Relaxed structures: amorphous Y0.8Sm0.2O1.5 on GaN

The learned potential PET-MAD made the insulator by melting and quenching. DFT then relaxed each cell, the stacks only partly.

A periodic stack with two interfaces, and hydrogen caps where the channel is cut (Ga120H18N120O69Sm8Y32), relaxed in r2SCAN:
367
Lattice="9.5674 5.5237 0 -9.5674 5.5237 0 0 0 45.7698" pbc="T T T"
Ga -1.682 2.793 0.032
Ga 6.426 5.515 -0.004
Ga 4.762 8.217 0.003
Ga 1.597 8.271 0.02
Ga -3.17 5.553 0.118
Ga -4.748 8.292 0.417
N -0.003 1.865 0.552
N -7.941 4.61 0.626
N 1.581 4.589 0.586
N -6.35 7.327 0.629
N -0.011 7.356 0.622
N -1.556 10.138 0.648
N -4.754 4.556 0.656
N -1.567 4.636 0.677
N 4.784 4.624 0.651
N 3.171 7.337 0.678
N 6.359 7.329 0.683
N -3.139 7.41 0.723
Ga -0.005 1.841 2.539
Ga 1.585 4.605 2.549
Ga -4.785 4.59 2.591
Ga -1.579 4.607 2.6
Ga 4.783 4.637 2.628
Ga -6.4 7.346 2.619
Ga -0.002 7.359 2.566
Ga 3.185 7.366 2.597
Ga 6.374 7.364 2.602
Ga -1.585 10.127 2.576
Ga 1.594 10.126 2.57
Ga -3.158 7.364 2.659
N 0 0 3.237
N -4.784 2.762 3.237
N -1.595 2.762 3.237
N 1.595 2.762 3.237
N 4.784 2.762 3.237
N -6.378 5.524 3.237
N -3.189 5.524 3.237
N 0 5.524 3.237
N 3.189 5.524 3.237
N 6.378 5.524 3.237
N -1.595 8.286 3.237
N 1.595 8.286 3.237
Ga 0 0 5.194
Ga -4.784 2.762 5.194
Ga -1.595 2.762 5.194
Ga 1.595 2.762 5.194
Ga 4.784 2.762 5.194
Ga -6.378 5.524 5.194
Ga -3.189 5.524 5.194
Ga 0 5.524 5.194
Ga 3.189 5.524 5.194
Ga 6.378 5.524 5.194
Ga -1.595 8.286 5.194
Ga 1.595 8.286 5.194
N -3.189 1.841 5.835
N 0 1.841 5.835
N 3.189 1.841 5.835
N -7.973 4.603 5.835
N -4.784 4.603 5.835
N -1.595 4.603 5.835
N 1.595 4.603 5.835
N 4.784 4.603 5.835
N 7.973 4.603 5.835
N -3.189 7.365 5.835
N 0 7.365 5.835
N 3.189 7.365 5.835
Ga -3.189 1.841 7.792
Ga 0 1.841 7.792
Ga 3.189 1.841 7.792
Ga -7.973 4.603 7.792
Ga -4.784 4.603 7.792
Ga -1.595 4.603 7.792
Ga 1.595 4.603 7.792
Ga 4.784 4.603 7.792
Ga 7.973 4.603 7.792
Ga -3.189 7.365 7.792
Ga 0 7.365 7.792
Ga 3.189 7.365 7.792
N 0 0 8.432
N -4.784 2.762 8.432
N -1.595 2.762 8.432
N 1.595 2.762 8.432
N 4.784 2.762 8.432
N -6.378 5.524 8.432
N -3.189 5.524 8.432
N 0 5.524 8.432
N 3.189 5.524 8.432
N 6.378 5.524 8.432
N -1.595 8.286 8.432
N 1.595 8.286 8.432
Ga 0 0 10.389
Ga -4.784 2.762 10.389
Ga -1.595 2.762 10.389
Ga 1.595 2.762 10.389
Ga 4.784 2.762 10.389
Ga -6.378 5.524 10.389
Ga -3.189 5.524 10.389
Ga 0 5.524 10.389
Ga 3.189 5.524 10.389
Ga 6.378 5.524 10.389
Ga -1.595 8.286 10.389
Ga 1.595 8.286 10.389
N -3.189 1.841 11.029
N 0 1.841 11.029
N 3.189 1.841 11.029
N -7.973 4.603 11.029
N -4.784 4.603 11.029
N -1.595 4.603 11.029
N 1.595 4.603 11.029
N 4.784 4.603 11.029
N 7.973 4.603 11.029
N -3.189 7.365 11.029
N 0 7.365 11.029
N 3.189 7.365 11.029
H -3.189 1.841 12.049
H 0 1.841 12.049
H 3.189 1.841 12.049
H -7.973 4.603 12.049
H -1.595 4.603 12.049
H 4.784 4.603 12.049
H -3.189 7.365 12.049
H 0 7.365 12.049
H 3.189 7.365 12.049
H -3.189 1.841 16.009
H 0 1.841 16.009
H 3.189 1.841 16.009
H -7.973 4.603 16.009
H -1.595 4.603 16.009
H 4.784 4.603 16.009
H -3.189 7.365 16.009
H 0 7.365 16.009
H 3.189 7.365 16.009
N -3.189 1.841 17.029
N 0 1.841 17.029
N 3.189 1.841 17.029
N -7.973 4.603 17.029
N -4.784 4.603 17.029
N -1.595 4.603 17.029
N 1.595 4.603 17.029
N 4.784 4.603 17.029
N 7.973 4.603 17.029
N -3.189 7.365 17.029
N 0 7.365 17.029
N 3.189 7.365 17.029
Ga 0 0 17.669
Ga -4.784 2.762 17.669
Ga -1.595 2.762 17.669
Ga 1.595 2.762 17.669
Ga 4.784 2.762 17.669
Ga -6.378 5.524 17.669
Ga -3.189 5.524 17.669
Ga 0 5.524 17.669
Ga 3.189 5.524 17.669
Ga 6.378 5.524 17.669
Ga -1.595 8.286 17.669
Ga 1.595 8.286 17.669
N 0 0 19.626
N -4.784 2.762 19.626
N -1.595 2.762 19.626
N 1.595 2.762 19.626
N 4.784 2.762 19.626
N -6.378 5.524 19.626
N -3.189 5.524 19.626
N 0 5.524 19.626
N 3.189 5.524 19.626
N 6.378 5.524 19.626
N -1.595 8.286 19.626
N 1.595 8.286 19.626
Ga -3.189 1.841 20.266
Ga 0 1.841 20.266
Ga 3.189 1.841 20.266
Ga -7.973 4.603 20.266
Ga -4.784 4.603 20.266
Ga -1.595 4.603 20.266
Ga 1.595 4.603 20.266
Ga 4.784 4.603 20.266
Ga 7.973 4.603 20.266
Ga -3.189 7.365 20.266
Ga 0 7.365 20.266
Ga 3.189 7.365 20.266
N -3.189 1.841 22.223
N 0 1.841 22.223
N 3.189 1.841 22.223
N -7.973 4.603 22.223
N -4.784 4.603 22.223
N -1.595 4.603 22.223
N 1.595 4.603 22.223
N 4.784 4.603 22.223
N 7.973 4.603 22.223
N -3.189 7.365 22.223
N 0 7.365 22.223
N 3.189 7.365 22.223
Ga 0 0 22.863
Ga -4.784 2.762 22.863
Ga -1.595 2.762 22.863
Ga 1.595 2.762 22.863
Ga 4.784 2.762 22.863
Ga -6.378 5.524 22.863
Ga -3.189 5.524 22.863
Ga 0 5.524 22.863
Ga 3.189 5.524 22.863
Ga 6.378 5.524 22.863
Ga -1.595 8.286 22.863
Ga 1.595 8.286 22.863
N 0 0 24.82
N -4.784 2.762 24.82
N -1.595 2.762 24.82
N 1.595 2.762 24.82
N 4.784 2.762 24.82
N -6.378 5.524 24.82
N -3.189 5.524 24.82
N 0 5.524 24.82
N 3.189 5.524 24.82
N 6.378 5.524 24.82
N -1.595 8.286 24.82
N 1.595 8.286 24.82
Ga -3.189 1.872 25.412
Ga 4.755 4.594 25.428
Ga -1.568 10.117 25.398
Ga 0.007 1.846 25.453
Ga -7.96 4.602 25.511
Ga -4.805 4.601 25.491
Ga -1.591 4.609 25.46
Ga 1.575 4.598 25.476
Ga -6.378 7.355 25.511
Ga -3.194 7.364 25.462
Ga 0.014 7.359 25.48
Ga 3.18 7.373 25.487
N -1.58 10.133 27.344
N -3.184 1.852 27.375
N 0.012 1.857 27.367
N -4.848 4.559 27.441
N -1.627 4.599 27.382
N 1.537 4.597 27.409
N 4.745 4.642 27.427
N -3.204 7.371 27.402
N 0.014 7.365 27.415
N 3.166 7.374 27.441
N -7.965 4.614 27.473
N -6.35 7.365 27.474
Ga 6.395 5.524 27.645
Ga 0.002 0.039 28.034
Ga -1.565 2.767 28.017
Ga -3.234 5.497 27.981
Ga 3.082 5.534 28.037
Ga -1.583 8.283 27.985
Ga 1.587 2.768 28.083
Ga 4.805 2.795 28.098
Ga -0.067 5.519 28.13
Ga 4.79 8.239 28.082
Ga 1.568 8.295 28.142
Ga -6.388 5.537 28.235
O -0.14 0.126 29.826
O -1.601 2.666 29.822
O -3.436 5.437 29.783
O -1.622 8.473 29.773
O 1.618 2.669 29.893
O 4.927 3.082 29.926
O 2.887 5.529 29.879
O -0.26 5.582 29.924
O 4.91 7.935 29.943
O 1.603 8.298 30.027
O -6.356 5.536 30.122
Sm -2.975 7.242 31.01
Y -0.034 1.86 31.128
Y -6.085 3.522 31.087
Y -2.687 3.962 31.138
Y 4.539 5.694 31.062
Y 3.332 2.179 31.183
Y 1.217 6.271 31.25
Sm -0.273 9.45 31.251
O 3.355 7.027 32.311
O -1.919 5.64 32.395
O 4.037 4.162 32.453
O -0.164 0.168 32.597
O 1.744 2.344 32.627
O -4.409 3.721 32.617
O -2.084 8.665 32.571
O -1.667 2.668 32.681
O 0.776 8.033 32.697
O -4.679 7.019 32.792
O 0.71 5.373 33.32
Y -1.032 7.177 33.823
Y 5.717 3.538 33.937
Sm 1.173 0.761 34.117
Y -3.392 2.059 34.063
Y -0.945 4.096 34.099
Y 2.42 4.181 34.05
Y -4.628 5.333 34.169
Y 2.383 7.821 34.26
O -6.915 4.583 34.519
O 5.885 5.598 34.589
O 0.841 2.977 35.051
O -2.495 5.449 35.062
O 4.063 3.517 35.427
O -2.296 8.298 35.378
O -4.902 2.844 35.459
O 2.681 6.001 35.47
O 0.397 7.581 35.526
O -1.946 2.677 35.674
O -5.098 6.081 36.224
O -9.135 5.724 36.265
Y -0.614 9.274 36.518
Sm 4.63 5.749 36.66
Y -0.06 2.299 36.907
Y -6.936 4.785 37.007
Y -2.814 6.732 36.952
Y -3.578 3.499 37.124
Y 3.62 2.472 37.246
Y 1.252 6.229 37.235
O 1.359 3.949 37.792
O 1.202 8.79 37.818
O -2.061 4.919 37.953
O 5.819 7.15 38.095
O -1.757 8.525 38.185
O 4.542 4.151 38.279
O 3.064 6.373 38.253
O -7.243 6.52 38.394
O -5.433 4.107 38.538
O -4.257 7.142 38.51
O -0.806 2.206 38.914
O 0.543 6.199 39.449
Y -0.655 4.436 39.618
Y 2.736 4.459 39.742
Y 3.512 7.798 39.784
Sm 0.012 8.404 39.804
Y -3.558 8.818 39.825
Y -5.361 5.93 39.864
Sm 6.922 7.05 40.094
Y 0.766 1.249 40.248
O 4.029 2.887 40.765
O 1.031 3.451 40.824
O 0.138 10.312 40.972
O 6.281 5.176 41.062
O -1.826 8.233 41.137
O -4.315 2.55 41.154
O 3.274 5.967 41.16
O 1.919 8.284 41.208
O -7.003 6.082 41.351
O -1.661 4.586 41.539
O -1.012 1.515 41.643
O -4.135 6.144 41.639
Y 8 4.706 42.537
Y -1.983 6.625 42.606
Y 4.907 6.238 42.69
Y 1.704 6.5 42.696
Y -5.911 7.331 42.699
Y 1.727 9.988 42.7
Sm -3.776 4.077 42.846
Sm -0.18 3.213 42.85
O -0.04 5.556 43.762
O 1.889 2.657 43.854
O -6.178 5.419 43.881
O 3.21 5.516 43.909
O -1.632 8.378 43.886
O 0.106 10.908 43.876
O -2.051 3.097 44.041
O 6.417 5.385 43.952
O 4.665 8.035 43.954
O 1.604 8.193 43.971
O -3.297 5.9 44.128
Ga 1.642 2.747 45.679
Ga -9.54 5.519 45.697
Ga -6.318 5.458 45.721
Ga -0.015 5.539 45.672
Ga 3.173 5.524 45.742
Ga -1.564 8.324 45.703

A periodic stack with two interfaces, and hydrogen caps where the channel is cut (Ga120H18N120O69Sm8Y32), relaxed in r2SCAN:
367
Lattice="9.5674 5.5237 0 -9.5674 5.5237 0 0 0 45.7167" pbc="T T T"
Ga 1.589 2.743 0.04
Ga -0.001 11.039 0.046
Ga 1.663 8.316 0.064
Ga -6.348 5.511 0.422
N -3.161 1.825 0.626
N -4.744 4.58 0.633
N -1.572 4.573 0.608
N 4.762 4.581 0.611
N 7.954 4.607 0.647
N 0.006 7.405 0.597
N 3.252 7.37 0.621
N 0.015 1.821 0.683
N -7.966 4.619 0.721
N 1.574 4.597 0.653
N -3.201 7.339 0.652
N -6.361 7.365 0.682
Ga -3.182 1.837 2.569
Ga -0.005 1.844 2.603
Ga 3.193 1.869 2.645
Ga -4.751 4.583 2.62
Ga -1.586 4.594 2.563
Ga 1.59 4.609 2.587
Ga 4.781 4.604 2.567
Ga 7.963 4.603 2.589
Ga -3.191 7.362 2.586
Ga -0.006 7.367 2.568
Ga 3.207 7.362 2.573
Ga 1.574 10.121 2.666
N 0 0 3.237
N -4.784 2.762 3.237
N -1.595 2.762 3.237
N 1.595 2.762 3.237
N 4.784 2.762 3.237
N -6.378 5.524 3.237
N -3.189 5.524 3.237
N 0 5.524 3.237
N 3.189 5.524 3.237
N 6.378 5.524 3.237
N -1.595 8.286 3.237
N 1.595 8.286 3.237
Ga 0 0 5.194
Ga -4.784 2.762 5.194
Ga -1.595 2.762 5.194
Ga 1.595 2.762 5.194
Ga 4.784 2.762 5.194
Ga -6.378 5.524 5.194
Ga -3.189 5.524 5.194
Ga 0 5.524 5.194
Ga 3.189 5.524 5.194
Ga 6.378 5.524 5.194
Ga -1.595 8.286 5.194
Ga 1.595 8.286 5.194
N -3.189 1.841 5.835
N 0 1.841 5.835
N 3.189 1.841 5.835
N -7.973 4.603 5.835
N -4.784 4.603 5.835
N -1.595 4.603 5.835
N 1.595 4.603 5.835
N 4.784 4.603 5.835
N 7.973 4.603 5.835
N -3.189 7.365 5.835
N 0 7.365 5.835
N 3.189 7.365 5.835
Ga -3.189 1.841 7.792
Ga 0 1.841 7.792
Ga 3.189 1.841 7.792
Ga -7.973 4.603 7.792
Ga -4.784 4.603 7.792
Ga -1.595 4.603 7.792
Ga 1.595 4.603 7.792
Ga 4.784 4.603 7.792
Ga 7.973 4.603 7.792
Ga -3.189 7.365 7.792
Ga 0 7.365 7.792
Ga 3.189 7.365 7.792
N 0 0 8.432
N -4.784 2.762 8.432
N -1.595 2.762 8.432
N 1.595 2.762 8.432
N 4.784 2.762 8.432
N -6.378 5.524 8.432
N -3.189 5.524 8.432
N 0 5.524 8.432
N 3.189 5.524 8.432
N 6.378 5.524 8.432
N -1.595 8.286 8.432
N 1.595 8.286 8.432
Ga 0 0 10.389
Ga -4.784 2.762 10.389
Ga -1.595 2.762 10.389
Ga 1.595 2.762 10.389
Ga 4.784 2.762 10.389
Ga -6.378 5.524 10.389
Ga -3.189 5.524 10.389
Ga 0 5.524 10.389
Ga 3.189 5.524 10.389
Ga 6.378 5.524 10.389
Ga -1.595 8.286 10.389
Ga 1.595 8.286 10.389
N -3.189 1.841 11.029
N 0 1.841 11.029
N 3.189 1.841 11.029
N -7.973 4.603 11.029
N -4.784 4.603 11.029
N -1.595 4.603 11.029
N 1.595 4.603 11.029
N 4.784 4.603 11.029
N 7.973 4.603 11.029
N -3.189 7.365 11.029
N 0 7.365 11.029
N 3.189 7.365 11.029
H -3.189 1.841 12.049
H 0 1.841 12.049
H 3.189 1.841 12.049
H -7.973 4.603 12.049
H -1.595 4.603 12.049
H 4.784 4.603 12.049
H -3.189 7.365 12.049
H 0 7.365 12.049
H 3.189 7.365 12.049
H -3.189 1.841 16.009
H 0 1.841 16.009
H 3.189 1.841 16.009
H -7.973 4.603 16.009
H -1.595 4.603 16.009
H 4.784 4.603 16.009
H -3.189 7.365 16.009
H 0 7.365 16.009
H 3.189 7.365 16.009
N -3.189 1.841 17.029
N 0 1.841 17.029
N 3.189 1.841 17.029
N -7.973 4.603 17.029
N -4.784 4.603 17.029
N -1.595 4.603 17.029
N 1.595 4.603 17.029
N 4.784 4.603 17.029
N 7.973 4.603 17.029
N -3.189 7.365 17.029
N 0 7.365 17.029
N 3.189 7.365 17.029
Ga 0 0 17.669
Ga -4.784 2.762 17.669
Ga -1.595 2.762 17.669
Ga 1.595 2.762 17.669
Ga 4.784 2.762 17.669
Ga -6.378 5.524 17.669
Ga -3.189 5.524 17.669
Ga 0 5.524 17.669
Ga 3.189 5.524 17.669
Ga 6.378 5.524 17.669
Ga -1.595 8.286 17.669
Ga 1.595 8.286 17.669
N 0 0 19.626
N -4.784 2.762 19.626
N -1.595 2.762 19.626
N 1.595 2.762 19.626
N 4.784 2.762 19.626
N -6.378 5.524 19.626
N -3.189 5.524 19.626
N 0 5.524 19.626
N 3.189 5.524 19.626
N 6.378 5.524 19.626
N -1.595 8.286 19.626
N 1.595 8.286 19.626
Ga -3.189 1.841 20.266
Ga 0 1.841 20.266
Ga 3.189 1.841 20.266
Ga -7.973 4.603 20.266
Ga -4.784 4.603 20.266
Ga -1.595 4.603 20.266
Ga 1.595 4.603 20.266
Ga 4.784 4.603 20.266
Ga 7.973 4.603 20.266
Ga -3.189 7.365 20.266
Ga 0 7.365 20.266
Ga 3.189 7.365 20.266
N -3.189 1.841 22.223
N 0 1.841 22.223
N 3.189 1.841 22.223
N -7.973 4.603 22.223
N -4.784 4.603 22.223
N -1.595 4.603 22.223
N 1.595 4.603 22.223
N 4.784 4.603 22.223
N 7.973 4.603 22.223
N -3.189 7.365 22.223
N 0 7.365 22.223
N 3.189 7.365 22.223
Ga 0 0 22.863
Ga -4.784 2.762 22.863
Ga -1.595 2.762 22.863
Ga 1.595 2.762 22.863
Ga 4.784 2.762 22.863
Ga -6.378 5.524 22.863
Ga -3.189 5.524 22.863
Ga 0 5.524 22.863
Ga 3.189 5.524 22.863
Ga 6.378 5.524 22.863
Ga -1.595 8.286 22.863
Ga 1.595 8.286 22.863
N 0 0 24.82
N -4.784 2.762 24.82
N -1.595 2.762 24.82
N 1.595 2.762 24.82
N 4.784 2.762 24.82
N -6.378 5.524 24.82
N -3.189 5.524 24.82
N 0 5.524 24.82
N 3.189 5.524 24.82
N 6.378 5.524 24.82
N -1.595 8.286 24.82
N 1.595 8.286 24.82
Ga -4.786 4.609 25.445
Ga -3.185 1.84 25.459
Ga 0.001 1.848 25.477
Ga 3.187 1.845 25.481
Ga -1.6 4.602 25.456
Ga 1.598 4.6 25.494
Ga 4.782 4.604 25.465
Ga -3.187 7.373 25.478
Ga -0.007 7.371 25.458
Ga 3.183 7.363 25.459
Ga -1.596 10.123 25.462
Ga 1.595 10.125 25.459
N -3.188 1.842 27.399
N 3.175 1.849 27.443
N -0.001 1.861 27.435
N -4.799 4.623 27.374
N -1.614 4.607 27.394
N 4.776 4.611 27.405
N 7.966 4.604 27.399
N -3.195 7.392 27.423
N -0.03 7.373 27.392
N 3.169 7.367 27.399
N 1.587 10.123 27.399
N 1.596 4.6 27.483
Ga -4.793 2.78 27.966
Ga -6.389 5.514 28.033
Ga -3.209 5.538 28.017
Ga -0.037 5.542 27.993
Ga 6.376 5.519 28.016
Ga 9.556 5.521 28.008
Ga 1.562 8.278 28.029
Ga 1.588 2.744 28.119
Ga -1.605 2.775 28.068
Ga 4.779 2.782 28.068
Ga 3.218 5.553 28.084
Ga -1.605 8.301 28.106
O 0.008 0.018 29.838
O -4.817 2.8 29.787
O -3.263 5.568 29.841
O 4.747 2.821 29.911
O -1.72 2.863 29.901
O -6.423 5.497 29.898
O 3.288 5.488 29.939
O 6.377 5.504 29.874
O -0.093 5.555 29.861
O 1.486 8.19 29.864
O -1.488 8.396 29.937
O 1.573 2.705 30.055
Y 1.607 4.637 30.946
Y 6.237 7.429 31.006
Y -8.093 6.316 31.127
Y -4.692 6.546 31.123
Y -1.809 4.653 31.176
Y 8.089 4.697 31.22
Y -0.008 7.378 31.192
Sm 3.139 8.94 31.153
Y 4.807 4.49 31.286
O 6.4 5.628 32.437
O -0.009 5.154 32.451
O -6.161 5.383 32.509
O -9.438 5.47 32.569
O -3.222 5.764 32.587
O 4.609 7.943 32.61
O -2.123 3.021 32.711
O 3.027 4.855 32.688
O 1.597 7.981 32.689
O -1.289 8.451 32.651
O -4.612 8.253 32.797
Y -2.803 7.531 33.937
Y -4.653 4.551 33.962
Y 2.885 6.884 34.058
Y -0.435 3.745 34.165
Y 6.378 7.053 34.171
Sm 0.279 9.354 34.156
Y 3.391 3.352 34.303
O 4.592 8.077 35.134
O 1.453 2.719 35.188
O -3.103 5.542 35.305
O -1.733 2.577 35.416
O -1.435 8.442 35.409
O 2.923 5.134 35.507
O 6.25 5.489 35.651
O 1.649 7.996 35.668
O -5.86 5.277 35.807
O -0.313 5.131 35.902
O 0.188 10.852 35.896
O 4.71 2.795 35.987
Sm -7.683 6.342 36.618
Y -0.348 7.289 36.846
Y 4.582 5.029 36.938
Y -4.221 6.436 36.92
Y 3.471 8.754 36.889
Y -2.088 3.952 37.002
Y 7.909 5.358 36.986
Y 1.295 4.151 37.074
O -4.079 4.032 38.026
O 4.109 6.972 37.989
O -2.214 6.615 38.063
O -1.769 1.766 38.152
O 1.523 2.234 38.298
O -0.972 9.193 38.292
O 2.912 4.634 38.42
O -0.49 4.189 38.507
O -7.106 4.501 38.513
O 6.087 4.937 38.615
O 0.746 6.892 38.781
O -4.898 6.972 38.963
Y 5.951 7.164 39.253
Y -2.854 8.462 39.364
Y 2.697 6.508 39.688
Sm 3.259 2.992 39.844
Sm 0.686 9.31 39.755
Sm -0.262 2.342 39.892
Y -5.085 4.878 39.853
Y -1.081 5.785 39.888
O 4.369 8.079 40.535
O -3.166 5.402 40.966
O -1.422 7.768 41.011
O 0.044 0.049 41.112
O -2.326 1.916 41.101
O 5.35 3.211 41.136
O 1.643 2.43 41.249
O 2.977 4.936 41.225
O 1.601 7.803 41.25
O -0.548 4.24 41.361
O -6.2 4.977 41.785
Y -2.603 3.788 42.498
Y -3.271 7.196 42.524
Y 3.414 8.434 42.485
Sm -7.836 6.218 42.625
Y 1.299 4.262 42.654
Y 7.979 6.095 42.717
Y 4.605 4.536 42.784
Sm 0.067 7.723 42.939
O -1.438 2.484 43.838
O -4.444 2.895 43.789
O 6.26 5.458 43.834
O 0.063 5.687 43.847
O -4.826 8.162 43.841
O -3.081 5.478 43.855
O 2.993 5.471 43.872
O -1.849 8.309 43.87
O 0.065 10.937 43.945
O 1.689 2.58 43.956
O 1.824 8.623 43.984
Ga -4.703 2.744 45.605
Ga -1.549 2.713 45.669
Ga -3.148 5.514 45.67
Ga 0.001 5.537 45.685
Ga 3.15 5.523 45.692
Ga 6.356 5.512 45.696
Ga -4.777 8.253 45.679
Ga -1.655 8.306 45.706
